Relaxed surfaces of MgCdS2 (R-3m)

Miller indices refer to the conventional cell with roughly a = 3.8 Å, c = 18.4 Å. A slab's termination, or an adsorbate's site, needn't be the most stable one. Unless it was free, the lattice is the bulk crystal's, which may come from another functional.

A (10-14) slab (6 Cd, 6 Mg and 12 S atoms), relaxed in r2SCAN+rVV10:
24
Lattice="3.7598 0 0 0 7.525 0 0 0 27.7649" pbc="T T F"
S 0 3.811 7.135
S 0 7.463 7.201
Cd 1.88 1.865 7.322
Mg 1.88 5.647 7.388
Mg 0 0 9.839
Cd 0 3.753 9.835
S 1.88 5.711 9.886
S 1.88 1.807 9.961
S 0 0.057 12.499
Mg 1.88 1.876 12.574
S 0 3.694 12.576
Cd 1.88 5.636 12.584
Cd 0 0 15.181
S 1.88 1.942 15.189
Mg 0 3.76 15.191
S 1.88 5.579 15.266
S 0 3.828 17.804
Cd 1.88 1.883 17.93
Mg 1.88 5.636 17.926
S 0 7.45 17.879
Cd 0 3.771 20.443
Mg 0 7.514 20.377
S 1.88 1.825 20.63
S 1.88 5.698 20.564

A (10-17) slab (14 Cd, 14 Mg and 28 S atoms), relaxed in r2SCAN+rVV10 with the first 22 atoms held:
56
Lattice="7.5196 0 0 -1.8799 9.7724 0 0 0 28.7153" pbc="T T F"
Mg 0 2.178 11.739
Mg 3.76 2.178 11.739
S 1.88 0.415 12.192
S 5.64 0.415 12.192
Cd 1.88 8.33 12.763
Cd 5.64 8.33 12.763
S 0 6.472 13.334
S 3.76 6.472 13.334
Mg 1.88 4.709 13.787
Mg 5.64 4.709 13.787
S 0 2.947 14.24
S 3.76 2.947 14.24
Cd 1.88 1.089 14.811
Cd 5.64 1.089 14.811
S 1.88 9.004 15.382
S 5.64 9.004 15.382
Mg 0 7.241 15.835
Mg 3.76 7.241 15.835
S 1.88 5.478 16.288
S 5.64 5.478 16.288
Cd 0 3.62 16.859
Cd 3.76 3.62 16.859
S 0.003 8.261 7.038
Mg 1.642 6.69 7.829
Mg 5.901 6.677 7.829
S 3.773 5.32 7.933
S 0.026 4.802 8.132
Cd 1.893 3.158 8.791
Cd 5.62 3.195 8.762
S 3.775 1.474 9.143
S -0.03 1.346 9.224
Mg -0.026 9.364 9.258
Mg 3.783 9.511 9.846
S 1.923 7.739 10.099
S 5.632 7.664 10.131
Cd 3.759 5.806 10.613
Cd -0.003 5.781 10.741
S 1.897 3.975 11.308
S 5.622 3.951 11.314
S 1.858 1.698 17.411
S 5.667 1.728 17.4
Mg 3.771 0.019 17.894
Mg 5.626 9.712 17.949
S 3.745 7.994 18.335
S -0.032 7.933 18.366
Cd 5.654 6.106 18.797
Cd 1.875 6.176 19.273
S 0.007 4.2 19.544
S 3.832 4.384 19.468
Mg 1.943 2.633 19.709
Mg 5.633 2.571 19.747
S 3.742 1.058 20.37
S -0.033 0.561 20.567
Cd 0.149 8.902 20.884
Cd 3.572 8.869 20.875
S 1.849 7.262 21.651

A (11-26) slab (7 Cd, 7 Mg and 14 S atoms), relaxed in r2SCAN+rVV10:
28
Lattice="6.5122 0 0 2.1707 7.2051 0 0 0 25.5267" pbc="T T F"
S 6.88 3.812 7.029
Cd 1.233 1.721 7.976
Mg 2.23 4.921 8.123
S 4.1 6.564 8.493
S 3.454 2.926 8.91
Mg 5.627 4.143 9.15
Cd 4.313 0.67 9.706
S 7.458 5.58 10.185
S 6.565 2.04 10.431
Cd 3.275 6.839 11.084
Mg 2.273 3.233 11.184
S 4.315 4.572 11.988
S 3.265 1.024 12.086
Mg 5.427 2.3 12.763
Cd 6.512 5.903 12.763
S 1.077 3.576 13.441
S 0.026 0.028 13.539
Mg 2.069 1.367 14.343
Cd 3.237 4.966 14.443
S 4.289 2.56 15.096
S 5.566 6.226 15.342
Cd 6.541 3.93 15.821
Mg 5.226 0.457 16.377
S 0.887 1.675 16.616
S 2.412 5.242 17.033
Mg 4.282 6.884 17.403
Cd 3.109 2.88 17.551
S 3.974 0.788 18.498
